Relaxed structures from a DFT study of an adlayer of CH on Si-terminated MnP-type RhSi(011) (axes b < a < c)

They can include metastable forms and reference structures, such as a clean host or a free molecule. Learned potentials proposed many of the starting structures, and made any amorphous part.

A slab (CHRh48Si48), relaxed in rev-vdW-DF2 with the first 48 atoms held:
98
Lattice="13.2151 0 0 -5.5688 11.9845 0 0 0 22.5" pbc="T T F"
Si 12.645 1.027 6
Si 5.431 1.414 6
Si 7.949 4.023 6
Si 0.735 4.41 6
Si 3.253 7.019 6
Si 9.255 7.406 6
Si -1.443 10.016 6
Si 4.559 10.403 6
Rh 10.353 0.718 6.726
Rh 1.421 2.201 6.726
Rh 5.657 3.714 6.726
Rh 9.94 5.197 6.726
Rh 0.961 6.71 6.726
Rh 5.244 8.194 6.726
Rh -3.735 9.707 6.726
Rh 0.548 11.19 6.726
Rh 3.475 0.243 6.992
Rh 7.711 1.756 6.992
Rh -1.221 3.239 6.992
Rh 3.015 4.752 6.992
Rh 7.298 6.235 6.992
Rh -1.681 7.748 6.992
Rh 2.602 9.231 6.992
Rh 6.838 10.744 6.992
Si 3.701 2.543 7.718
Si 9.702 2.93 7.718
Si -0.995 5.539 7.718
Si 5.006 5.926 7.718
Si 7.524 8.535 7.718
Si 0.31 8.922 7.718
Si 2.828 11.531 7.718
Si -4.386 11.918 7.718
Si 0.161 2.173 8.795
Si 6.162 2.559 8.795
Si 8.68 5.169 8.795
Si 1.466 5.556 8.795
Si 3.984 8.165 8.795
Si -3.23 8.552 8.795
Si -0.712 11.161 8.795
Si 5.289 11.548 8.795
Rh 6.848 0.35 9.521
Rh 11.084 1.863 9.521
Rh 2.152 3.346 9.521
Rh 6.388 4.859 9.521
Rh -2.544 6.343 9.521
Rh 1.692 7.856 9.521
Rh 5.975 9.339 9.521
Rh -3.004 10.852 9.521
Rh 4.215 1.388 9.748
Rh 8.441 2.923 9.731
Rh -0.473 4.391 9.736
Rh 8.054 7.39 9.743
Rh -0.953 8.912 9.733
Rh 3.351 10.382 9.737
Rh 7.565 11.917 9.718
Rh 3.76 5.928 9.752
Si 8.273 9.712 10.403
Si 9.117 0.711 10.471
Si 1.936 1.069 10.487
Si 4.431 3.703 10.486
Si 10.451 4.072 10.482
Si -0.266 6.701 10.48
Si 5.767 7.064 10.519
Si 1.055 10.072 10.478
Si 11.695 0.797 11.628
Si 5.585 0.453 11.673
Si 0.922 3.453 11.668
Si 6.999 3.796 11.669
Si 9.427 6.419 11.655
Si 2.321 6.787 11.671
Si 4.747 9.417 11.672
Si -2.43 9.775 11.669
Rh 6.825 10.56 12.132
Rh 3.286 0.124 12.311
Rh 7.698 1.572 12.252
Rh -1.378 3.155 12.267
Rh 3.017 4.577 12.273
Rh 7.125 6.144 12.319
Rh -1.693 7.565 12.251
Rh 2.437 9.153 12.266
Rh 8.774 8.579 12.401
Rh 0.704 1.138 12.478
Rh 5.001 2.627 12.504
Rh 9.236 4.144 12.503
Rh 0.318 5.631 12.497
Rh -0.175 10.144 12.486
Rh 4.133 11.614 12.479
Rh 4.545 7.179 12.551
Si 9.931 1.932 13.033
Si 2.696 2.329 13.049
Si -1.983 5.33 13.043
Si 0.535 7.936 13.035
Si 1.825 11.327 13.031
Si 5.241 4.927 13.072
Si 6.543 8.306 13.23
Si -4.219 10.878 13.173
C 7.628 9.683 13.953
H 7.555 9.853 15.034

A slab (CHRh48Si48), relaxed in rev-vdW-DF2 with the first 48 atoms held:
98
Lattice="13.2151 0 0 -5.5688 11.9845 0 0 0 22.5" pbc="T T F"
Si 12.645 1.027 6
Si 5.431 1.414 6
Si 7.949 4.023 6
Si 0.735 4.41 6
Si 3.253 7.019 6
Si 9.255 7.406 6
Si -1.443 10.016 6
Si 4.559 10.403 6
Rh 10.353 0.718 6.726
Rh 1.421 2.201 6.726
Rh 5.657 3.714 6.726
Rh 9.94 5.197 6.726
Rh 0.961 6.71 6.726
Rh 5.244 8.194 6.726
Rh -3.735 9.707 6.726
Rh 0.548 11.19 6.726
Rh 3.475 0.243 6.992
Rh 7.711 1.756 6.992
Rh -1.221 3.239 6.992
Rh 3.015 4.752 6.992
Rh 7.298 6.235 6.992
Rh -1.681 7.748 6.992
Rh 2.602 9.231 6.992
Rh 6.838 10.744 6.992
Si 3.701 2.543 7.718
Si 9.702 2.93 7.718
Si -0.995 5.539 7.718
Si 5.006 5.926 7.718
Si 7.524 8.535 7.718
Si 0.31 8.922 7.718
Si 2.828 11.531 7.718
Si -4.386 11.918 7.718
Si 0.161 2.173 8.795
Si 6.162 2.559 8.795
Si 8.68 5.169 8.795
Si 1.466 5.556 8.795
Si 3.984 8.165 8.795
Si -3.23 8.552 8.795
Si -0.712 11.161 8.795
Si 5.289 11.548 8.795
Rh 6.848 0.35 9.521
Rh 11.084 1.863 9.521
Rh 2.152 3.346 9.521
Rh 6.388 4.859 9.521
Rh -2.544 6.343 9.521
Rh 1.692 7.856 9.521
Rh 5.975 9.339 9.521
Rh -3.004 10.852 9.521
Rh 4.227 1.395 9.729
Rh 8.442 2.917 9.729
Rh -0.473 4.392 9.728
Rh 8.044 7.388 9.736
Rh -0.949 8.917 9.73
Rh 3.35 10.382 9.731
Rh 3.748 5.91 9.75
Rh 7.595 11.937 9.763
Si 9.13 0.704 10.483
Si 1.963 1.094 10.538
Si 4.409 3.704 10.506
Si 10.435 4.089 10.476
Si -0.273 6.71 10.46
Si 5.753 7.075 10.486
Si 8.26 9.7 10.483
Si 1.065 10.066 10.481
Si 5.63 0.452 11.631
Si 0.923 3.457 11.626
Si 11.695 0.796 11.655
Si 7.021 3.809 11.654
Si 9.431 6.47 11.667
Si 2.338 6.789 11.656
Si 4.753 9.463 11.666
Si -2.385 9.784 11.658
Rh -1.404 3.166 12.235
Rh 3.333 0.155 12.297
Rh 7.726 1.585 12.254
Rh 2.981 4.573 12.296
Rh 7.131 6.164 12.274
Rh -1.679 7.577 12.257
Rh 2.455 9.161 12.271
Rh 6.858 10.589 12.273
Rh 0.672 1.208 12.513
Rh 5.063 2.633 12.489
Rh 9.233 4.172 12.511
Rh 0.329 5.66 12.466
Rh 4.548 7.16 12.513
Rh 8.845 8.649 12.512
Rh -0.149 10.149 12.494
Rh 4.153 11.636 12.513
Si -1.986 5.355 13.019
Si 0.554 7.95 13.037
Si 6.539 8.349 13.039
Si 1.841 11.339 13.04
Si 9.932 1.957 13.054
Si 5.216 4.939 13.077
Si -4.147 10.963 13.075
C 1.583 3.028 13.462
Si 3.104 2.078 13.561
H 0.993 3.45 14.278

A slab (C4H4Rh48Si48), relaxed in rev-vdW-DF2 with the first 48 atoms held:
104
Lattice="13.2151 0 0 -5.5688 11.9845 0 0 0 22.5" pbc="T T F"
Si 12.645 1.027 6
Si 5.431 1.414 6
Si 7.949 4.023 6
Si 0.735 4.41 6
Si 3.253 7.019 6
Si 9.255 7.406 6
Si -1.443 10.016 6
Si 4.559 10.403 6
Rh 10.353 0.718 6.726
Rh 1.421 2.201 6.726
Rh 5.657 3.714 6.726
Rh 9.94 5.197 6.726
Rh 0.961 6.71 6.726
Rh 5.244 8.194 6.726
Rh -3.735 9.707 6.726
Rh 0.548 11.19 6.726
Rh 3.475 0.243 6.992
Rh 7.711 1.756 6.992
Rh -1.221 3.239 6.992
Rh 3.015 4.752 6.992
Rh 7.298 6.235 6.992
Rh -1.681 7.748 6.992
Rh 2.602 9.231 6.992
Rh 6.838 10.744 6.992
Si 3.701 2.543 7.718
Si 9.702 2.93 7.718
Si -0.995 5.539 7.718
Si 5.006 5.926 7.718
Si 7.524 8.535 7.718
Si 0.31 8.922 7.718
Si 2.828 11.531 7.718
Si -4.386 11.918 7.718
Si 0.161 2.173 8.795
Si 6.162 2.559 8.795
Si 8.68 5.169 8.795
Si 1.466 5.556 8.795
Si 3.984 8.165 8.795
Si -3.23 8.552 8.795
Si -0.712 11.161 8.795
Si 5.289 11.548 8.795
Rh 6.848 0.35 9.521
Rh 11.084 1.863 9.521
Rh 2.152 3.346 9.521
Rh 6.388 4.859 9.521
Rh -2.544 6.343 9.521
Rh 1.692 7.856 9.521
Rh 5.975 9.339 9.521
Rh -3.004 10.852 9.521
Rh 8.449 2.942 9.745
Rh 3.753 5.938 9.745
Rh -0.943 8.934 9.745
Rh 7.576 11.931 9.745
Rh 4.222 1.381 9.762
Rh -0.474 4.377 9.762
Rh 8.046 7.373 9.762
Rh 3.35 10.369 9.762
Si 9.137 0.722 10.399
Si 4.441 3.718 10.399
Si -0.255 6.714 10.399
Si 8.264 9.71 10.399
Si 1.95 1.047 10.524
Si 10.469 4.043 10.524
Si 5.773 7.039 10.524
Si 1.077 10.035 10.524
Si 11.633 0.78 11.646
Si 6.937 3.776 11.646
Si 2.241 6.772 11.646
Si -2.455 9.768 11.646
Si 5.571 0.372 11.67
Si 0.875 3.368 11.67
Si 9.394 6.365 11.67
Si 4.698 9.361 11.67
Rh 7.665 1.552 12.13
Rh 2.969 4.548 12.13
Rh -1.727 7.544 12.13
Rh 6.792 10.54 12.13
Rh 3.26 0.083 12.383
Rh 4.905 2.543 12.386
Rh 11.779 3.079 12.383
Rh 0.209 5.539 12.386
Rh 7.083 6.076 12.383
Rh 8.729 8.535 12.387
Rh 2.387 9.072 12.383
Rh 4.033 11.531 12.386
Rh 0.683 1.127 12.517
Rh 9.202 4.123 12.517
Rh 4.506 7.119 12.517
Rh -0.19 10.115 12.517
Si 9.84 1.838 13.172
Si 2.672 2.28 13.225
Si 5.144 4.834 13.172
Si -2.024 5.276 13.226
Si 0.448 7.83 13.172
Si 6.495 8.271 13.226
Si -4.248 10.826 13.172
Si 1.8 11.268 13.225
C 8.471 0.653 13.948
C 3.774 3.649 13.948
C -0.923 6.645 13.948
C 7.596 9.64 13.948
H 8.391 0.817 15.029
H 3.695 3.814 15.029
H -1.002 6.811 15.029
H 7.518 9.807 15.029

A slab (C4H4Rh48Si48), relaxed in rev-vdW-DF2 with the first 48 atoms held:
104
Lattice="13.2151 0 0 -5.5688 11.9845 0 0 0 22.5" pbc="T T F"
Si 12.645 1.027 6
Si 5.431 1.414 6
Si 7.949 4.023 6
Si 0.735 4.41 6
Si 3.253 7.019 6
Si 9.255 7.406 6
Si -1.443 10.016 6
Si 4.559 10.403 6
Rh 10.353 0.718 6.726
Rh 1.421 2.201 6.726
Rh 5.657 3.714 6.726
Rh 9.94 5.197 6.726
Rh 0.961 6.71 6.726
Rh 5.244 8.194 6.726
Rh -3.735 9.707 6.726
Rh 0.548 11.19 6.726
Rh 3.475 0.243 6.992
Rh 7.711 1.756 6.992
Rh -1.221 3.239 6.992
Rh 3.015 4.752 6.992
Rh 7.298 6.235 6.992
Rh -1.681 7.748 6.992
Rh 2.602 9.231 6.992
Rh 6.838 10.744 6.992
Si 3.701 2.543 7.718
Si 9.702 2.93 7.718
Si -0.995 5.539 7.718
Si 5.006 5.926 7.718
Si 7.524 8.535 7.718
Si 0.31 8.922 7.718
Si 2.828 11.531 7.718
Si -4.386 11.918 7.718
Si 0.161 2.173 8.795
Si 6.162 2.559 8.795
Si 8.68 5.169 8.795
Si 1.466 5.556 8.795
Si 3.984 8.165 8.795
Si -3.23 8.552 8.795
Si -0.712 11.161 8.795
Si 5.289 11.548 8.795
Rh 6.848 0.35 9.521
Rh 11.084 1.863 9.521
Rh 2.152 3.346 9.521
Rh 6.388 4.859 9.521
Rh -2.544 6.343 9.521
Rh 1.692 7.856 9.521
Rh 5.975 9.339 9.521
Rh -3.004 10.852 9.521
Rh 3.366 10.399 9.75
Rh 4.225 1.381 9.752
Rh 8.428 2.916 9.752
Rh -0.457 4.407 9.75
Rh 3.753 5.936 9.75
Rh 8.048 7.374 9.752
Rh -0.964 8.908 9.752
Rh 7.576 11.929 9.75
Si 4.446 3.712 10.399
Si 10.448 4.098 10.398
Si 8.269 9.704 10.398
Si 1.056 10.09 10.398
Si 9.076 0.718 10.522
Si 1.959 1.043 10.522
Si -0.316 6.71 10.522
Si 5.782 7.035 10.522
Si 11.652 0.77 11.646
Si 0.921 3.401 11.646
Si 2.26 6.762 11.646
Si 4.744 9.393 11.646
Si 5.577 0.341 11.672
Si 6.915 3.703 11.672
Si 9.4 6.333 11.672
Si -2.477 9.695 11.672
Rh -1.394 3.126 12.139
Rh 2.985 4.547 12.139
Rh 2.43 9.118 12.139
Rh 6.809 10.54 12.138
Rh 3.253 0.051 12.366
Rh 7.631 1.474 12.366
Rh 4.899 2.512 12.38
Rh 9.169 4.003 12.379
Rh 7.076 6.043 12.366
Rh -1.76 7.466 12.366
Rh 8.722 8.504 12.379
Rh -0.222 9.995 12.379
Rh 0.692 1.136 12.51
Rh 0.302 5.6 12.51
Rh 4.515 7.128 12.51
Rh 4.125 11.593 12.51
Si 9.871 1.886 13.226
Si 2.683 2.257 13.225
Si 5.146 4.819 13.172
Si -2.058 5.199 13.171
Si 0.479 7.878 13.226
Si 6.506 8.248 13.226
Si -4.247 10.811 13.171
Si 1.765 11.191 13.171
C 10.648 3.461 13.955
C 3.785 3.626 13.955
C 1.256 9.453 13.955
C 7.607 9.617 13.955
H 10.838 3.458 15.035
H 3.699 3.795 15.035
H 1.445 9.451 15.035
H 7.524 9.788 15.035

A slab (C4H4Rh48Si48), relaxed in rev-vdW-DF2 with the first 48 atoms held:
104
Lattice="13.2151 0 0 -5.5688 11.9845 0 0 0 22.5" pbc="T T F"
Si 12.645 1.027 6
Si 5.431 1.414 6
Si 7.949 4.023 6
Si 0.735 4.41 6
Si 3.253 7.019 6
Si 9.255 7.406 6
Si -1.443 10.016 6
Si 4.559 10.403 6
Rh 10.353 0.718 6.726
Rh 1.421 2.201 6.726
Rh 5.657 3.714 6.726
Rh 9.94 5.197 6.726
Rh 0.961 6.71 6.726
Rh 5.244 8.194 6.726
Rh -3.735 9.707 6.726
Rh 0.548 11.19 6.726
Rh 3.475 0.243 6.992
Rh 7.711 1.756 6.992
Rh -1.221 3.239 6.992
Rh 3.015 4.752 6.992
Rh 7.298 6.235 6.992
Rh -1.681 7.748 6.992
Rh 2.602 9.231 6.992
Rh 6.838 10.744 6.992
Si 3.701 2.543 7.718
Si 9.702 2.93 7.718
Si -0.995 5.539 7.718
Si 5.006 5.926 7.718
Si 7.524 8.535 7.718
Si 0.31 8.922 7.718
Si 2.828 11.531 7.718
Si -4.386 11.918 7.718
Si 0.161 2.173 8.795
Si 6.162 2.559 8.795
Si 8.68 5.169 8.795
Si 1.466 5.556 8.795
Si 3.984 8.165 8.795
Si -3.23 8.552 8.795
Si -0.712 11.161 8.795
Si 5.289 11.548 8.795
Rh 6.848 0.35 9.521
Rh 11.084 1.863 9.521
Rh 2.152 3.346 9.521
Rh 6.388 4.859 9.521
Rh -2.544 6.343 9.521
Rh 1.692 7.856 9.521
Rh 5.975 9.339 9.521
Rh -3.004 10.852 9.521
Rh 8.432 2.933 9.721
Rh 3.753 5.94 9.746
Rh -0.944 8.925 9.747
Rh 7.576 11.929 9.748
Rh 4.223 1.381 9.761
Rh -0.477 4.389 9.769
Rh 8.046 7.376 9.763
Rh 3.361 10.383 9.77
Si 9.133 0.736 10.388
Si 4.44 3.72 10.399
Si 8.272 9.711 10.405
Si 1.955 1.043 10.527
Si 10.45 4.059 10.48
Si -0.281 6.711 10.472
Si 5.772 7.037 10.525
Si 1.049 10.057 10.488
Si 11.646 0.771 11.643
Si 6.913 3.779 11.641
Si 4.734 9.374 11.645
Si 5.568 0.369 11.666
Si 0.888 3.374 11.668
Si 9.367 6.375 11.666
Si 2.229 6.784 11.652
Si -2.419 9.759 11.68
Rh 7.659 1.56 12.123
Rh 2.961 4.555 12.133
Rh 6.811 10.545 12.144
Rh -1.735 7.527 12.233
Rh -1.428 3.088 12.307
Rh 2.411 9.104 12.25
Rh 3.281 0.07 12.396
Rh 4.892 2.541 12.384
Rh 7.068 6.079 12.391
Rh 8.737 8.538 12.388
Rh 4.042 11.545 12.361
Rh 0.694 1.129 12.517
Rh 9.177 4.091 12.458
Rh 0.26 5.558 12.468
Rh 4.501 7.135 12.515
Rh -0.113 10.093 12.607
Si -2.057 5.287 13.063
Si 9.838 1.852 13.153
Si 2.674 2.277 13.232
Si 5.131 4.839 13.168
Si 6.504 8.28 13.228
Si -4.227 10.825 13.182
Si 1.817 11.314 13.188
Si 0.361 7.729 13.315
C 8.491 0.659 13.954
C 3.769 3.66 13.953
C 1.311 9.054 14.026
C 7.628 9.636 13.957
H 8.407 0.836 15.033
H 3.676 3.823 15.033
H 1.547 9.411 15.029
H 7.55 9.791 15.039

A slab (C4H4Rh48Si48), relaxed in rev-vdW-DF2 with the first 48 atoms held:
104
Lattice="13.2151 0 0 -5.5688 11.9845 0 0 0 22.5" pbc="T T F"
Si 12.645 1.027 6
Si 5.431 1.414 6
Si 7.949 4.023 6
Si 0.735 4.41 6
Si 3.253 7.019 6
Si 9.255 7.406 6
Si -1.443 10.016 6
Si 4.559 10.403 6
Rh 10.353 0.718 6.726
Rh 1.421 2.201 6.726
Rh 5.657 3.714 6.726
Rh 9.94 5.197 6.726
Rh 0.961 6.71 6.726
Rh 5.244 8.194 6.726
Rh -3.735 9.707 6.726
Rh 0.548 11.19 6.726
Rh 3.475 0.243 6.992
Rh 7.711 1.756 6.992
Rh -1.221 3.239 6.992
Rh 3.015 4.752 6.992
Rh 7.298 6.235 6.992
Rh -1.681 7.748 6.992
Rh 2.602 9.231 6.992
Rh 6.838 10.744 6.992
Si 3.701 2.543 7.718
Si 9.702 2.93 7.718
Si -0.995 5.539 7.718
Si 5.006 5.926 7.718
Si 7.524 8.535 7.718
Si 0.31 8.922 7.718
Si 2.828 11.531 7.718
Si -4.386 11.918 7.718
Si 0.161 2.173 8.795
Si 6.162 2.559 8.795
Si 8.68 5.169 8.795
Si 1.466 5.556 8.795
Si 3.984 8.165 8.795
Si -3.23 8.552 8.795
Si -0.712 11.161 8.795
Si 5.289 11.548 8.795
Rh 6.848 0.35 9.521
Rh 11.084 1.863 9.521
Rh 2.152 3.346 9.521
Rh 6.388 4.859 9.521
Rh -2.544 6.343 9.521
Rh 1.692 7.856 9.521
Rh 5.975 9.339 9.521
Rh -3.004 10.852 9.521
Rh 8.447 2.933 9.747
Rh -0.948 8.932 9.733
Rh 3.339 10.349 9.727
Rh 7.559 11.927 9.723
Rh 4.215 1.381 9.754
Rh -0.466 4.388 9.768
Rh 3.757 5.929 9.755
Rh 8.057 7.384 9.755
Si 9.129 0.725 10.406
Si -0.25 6.722 10.397
Si 8.263 9.718 10.394
Si 1.928 1.063 10.477
Si 4.431 3.702 10.468
Si 10.459 4.041 10.529
Si 5.777 7.043 10.514
Si 1.073 10.053 10.514
Si 0.886 3.404 11.644
Si -2.445 9.77 11.642
Si 5.573 0.377 11.668
Si 11.573 0.818 11.71
Si 7.045 3.782 11.655
Si 9.435 6.363 11.67
Si 2.277 6.764 11.675
Si 4.709 9.318 11.656
Rh 7.61 1.526 12.113
Rh -1.7 7.564 12.138
Rh 6.779 10.537 12.112
Rh 2.996 4.55 12.248
Rh 3.262 0.106 12.303
Rh -1.416 3.11 12.305
Rh 7.146 6.096 12.329
Rh 2.388 9.085 12.331
Rh 4.081 11.511 12.29
Rh 0.247 5.572 12.388
Rh 8.75 8.55 12.377
Rh 0.659 1.113 12.455
Rh 4.983 2.594 12.461
Rh 4.538 7.119 12.539
Rh -0.186 10.127 12.492
Rh 9.307 4.105 12.632
Si 2.676 2.303 13.032
Si 5.238 4.871 13.043
Si -4.256 10.856 13.136
Si -1.976 5.359 13.212
Si 0.483 7.874 13.179
Si 6.528 8.274 13.218
Si 1.823 11.294 13.304
Si 9.347 1.317 13.748
C 10.478 2.75 13.878
C 7.604 9.667 13.93
C -0.852 6.688 13.967
C 7.638 0.855 14.306
H 10.728 3.165 14.863
H 6.932 1.35 14.982
H 7.52 9.843 15.009
H -0.926 6.835 15.051

A slab (C8H8Rh48Si48), relaxed in rev-vdW-DF2 with the first 48 atoms held:
112
Lattice="13.2151 0 0 -5.5688 11.9845 0 0 0 22.5" pbc="T T F"
Si 12.645 1.027 6
Si 5.431 1.414 6
Si 7.949 4.023 6
Si 0.735 4.41 6
Si 3.253 7.019 6
Si 9.255 7.406 6
Si -1.443 10.016 6
Si 4.559 10.403 6
Rh 10.353 0.718 6.726
Rh 1.421 2.201 6.726
Rh 5.657 3.714 6.726
Rh 9.94 5.197 6.726
Rh 0.961 6.71 6.726
Rh 5.244 8.194 6.726
Rh -3.735 9.707 6.726
Rh 0.548 11.19 6.726
Rh 3.475 0.243 6.992
Rh 7.711 1.756 6.992
Rh -1.221 3.239 6.992
Rh 3.015 4.752 6.992
Rh 7.298 6.235 6.992
Rh -1.681 7.748 6.992
Rh 2.602 9.231 6.992
Rh 6.838 10.744 6.992
Si 3.701 2.543 7.718
Si 9.702 2.93 7.718
Si -0.995 5.539 7.718
Si 5.006 5.926 7.718
Si 7.524 8.535 7.718
Si 0.31 8.922 7.718
Si 2.828 11.531 7.718
Si -4.386 11.918 7.718
Si 0.161 2.173 8.795
Si 6.162 2.559 8.795
Si 8.68 5.169 8.795
Si 1.466 5.556 8.795
Si 3.984 8.165 8.795
Si -3.23 8.552 8.795
Si -0.712 11.161 8.795
Si 5.289 11.548 8.795
Rh 6.848 0.35 9.521
Rh 11.084 1.863 9.521
Rh 2.152 3.346 9.521
Rh 6.388 4.859 9.521
Rh -2.544 6.343 9.521
Rh 1.692 7.856 9.521
Rh 5.975 9.339 9.521
Rh -3.004 10.852 9.521
Rh 4.225 1.406 9.746
Rh 3.736 5.902 9.746
Rh 8.074 7.389 9.736
Rh 3.36 10.386 9.716
Rh 7.568 11.911 9.749
Rh 8.438 2.914 9.759
Rh -0.459 4.402 9.762
Rh -0.96 8.917 9.758
Si 5.77 7.087 10.43
Si 1.052 10.105 10.427
Si 9.103 0.715 10.521
Si 1.923 1.075 10.475
Si 4.414 3.697 10.501
Si 10.488 4.039 10.469
Si -0.277 6.702 10.514
Si 8.234 9.741 10.461
Si 11.66 0.718 11.629
Si 6.933 3.75 11.614
Si 9.472 6.276 11.617
Si 2.218 6.705 11.625
Si 5.591 0.511 11.651
Si 0.936 3.379 11.689
Si 4.759 9.354 11.652
Si -2.519 9.722 11.697
Rh 2.425 9.031 12.036
Rh 7.144 6.045 12.088
Rh 3.269 0.116 12.189
Rh -1.368 3.035 12.249
Rh 6.739 10.486 12.19
Rh 7.611 1.58 12.347
Rh 3 4.535 12.285
Rh 4.459 7.079 12.333
Rh -1.679 7.503 12.286
Rh 8.791 8.438 12.299
Rh -0.26 10.162 12.344
Rh 9.197 3.978 12.47
Rh 0.322 5.599 12.529
Rh 4.089 11.569 12.462
Rh 0.713 1.017 12.553
Rh 4.978 2.76 12.639
Si -2.007 5.217 13.081
Si 2.59 2.159 13.259
Si 5.319 5.064 13.324
Si 0.519 8.002 13.277
Si 10.135 1.742 13.416
C 5.566 8.757 13.359
C 0.785 11.902 13.394
Si -4.739 10.344 13.722
Si 2.12 10.673 13.657
C -3.552 11.726 13.829
C 8.586 2.502 13.939
Si 6.963 7.704 13.945
C 3.452 3.499 14.046
H 5.765 0.294 14.239
C 1.847 8.894 14.233
H 4.934 9.188 14.152
C 6.677 5.898 14.296
C 8.409 8.694 14.536
H 2.256 0.149 14.823
H 2.596 8.376 14.848
H 8.075 2.798 14.861
H 7.415 5.325 14.872
H 3.655 3.865 15.053
H 9.203 8.32 15.192

A slab (C8H8Rh48Si48), relaxed in rev-vdW-DF2 with the first 48 atoms held:
112
Lattice="13.2151 0 0 -5.5688 11.9845 0 0 0 22.5" pbc="T T F"
Si 12.645 1.027 6
Si 5.431 1.414 6
Si 7.949 4.023 6
Si 0.735 4.41 6
Si 3.253 7.019 6
Si 9.255 7.406 6
Si -1.443 10.016 6
Si 4.559 10.403 6
Rh 10.353 0.718 6.726
Rh 1.421 2.201 6.726
Rh 5.657 3.714 6.726
Rh 9.94 5.197 6.726
Rh 0.961 6.71 6.726
Rh 5.244 8.194 6.726
Rh -3.735 9.707 6.726
Rh 0.548 11.19 6.726
Rh 3.475 0.243 6.992
Rh 7.711 1.756 6.992
Rh -1.221 3.239 6.992
Rh 3.015 4.752 6.992
Rh 7.298 6.235 6.992
Rh -1.681 7.748 6.992
Rh 2.602 9.231 6.992
Rh 6.838 10.744 6.992
Si 3.701 2.543 7.718
Si 9.702 2.93 7.718
Si -0.995 5.539 7.718
Si 5.006 5.926 7.718
Si 7.524 8.535 7.718
Si 0.31 8.922 7.718
Si 2.828 11.531 7.718
Si -4.386 11.918 7.718
Si 0.161 2.173 8.795
Si 6.162 2.559 8.795
Si 8.68 5.169 8.795
Si 1.466 5.556 8.795
Si 3.984 8.165 8.795
Si -3.23 8.552 8.795
Si -0.712 11.161 8.795
Si 5.289 11.548 8.795
Rh 6.848 0.35 9.521
Rh 11.084 1.863 9.521
Rh 2.152 3.346 9.521
Rh 6.388 4.859 9.521
Rh -2.544 6.343 9.521
Rh 1.692 7.856 9.521
Rh 5.975 9.339 9.521
Rh -3.004 10.852 9.521
Rh -0.448 4.404 9.741
Rh 3.737 5.908 9.75
Rh 8.071 7.388 9.74
Rh -0.986 8.889 9.73
Rh 4.245 1.407 9.776
Rh 8.431 2.92 9.766
Rh 3.356 10.394 9.751
Rh 7.568 11.919 9.758
Si 10.477 4.082 10.387
Si 5.767 7.097 10.438
Si 1.051 10.094 10.406
Si 9.091 0.709 10.505
Si 1.943 1.065 10.48
Si 4.425 3.698 10.486
Si -0.297 6.707 10.511
Si 8.213 9.749 10.465
Si 6.948 3.711 11.641
Si 9.462 6.301 11.612
Si 2.229 6.712 11.628
Si 5.63 0.394 11.728
Si 11.67 0.731 11.661
Si 0.973 3.365 11.659
Si 4.699 9.411 11.673
Si -2.578 9.684 11.704
Rh -1.337 3.095 12.136
Rh 7.122 6.029 12.09
Rh 2.388 9.038 12.089
Rh 3.284 0.077 12.204
Rh 6.687 10.498 12.207
Rh 7.638 1.514 12.289
Rh 3.033 4.531 12.276
Rh 4.457 7.104 12.339
Rh -1.723 7.462 12.318
Rh 8.737 8.437 12.3
Rh -0.295 10.065 12.276
Rh 9.226 4.004 12.368
Rh 0.32 5.571 12.483
Rh 0.735 1.006 12.553
Rh 4.986 2.685 12.596
Rh 4.052 11.672 12.581
Si 9.967 1.928 13.205
Si 2.623 2.156 13.237
Si -2.004 5.206 13.166
Si 5.286 5.021 13.297
Si 0.488 7.912 13.276
C 5.529 8.765 13.366
Si -4.774 10.333 13.732
Si 1.459 10.525 13.729
C 7.895 0.149 13.843
C -3.551 11.687 13.831
Si 6.912 7.685 13.945
C 3.528 3.475 14.03
C 10.717 3.498 13.966
H 4.893 9.184 14.161
C 6.616 5.877 14.291
C 1.767 8.79 14.293
C 8.364 8.674 14.536
H 2.272 0.109 14.821
H 8.168 0.544 14.832
H 7.349 5.297 14.87
H 10.902 3.478 15.046
H 3.734 3.816 15.046
H 2.513 8.352 14.966
H 9.159 8.291 15.187
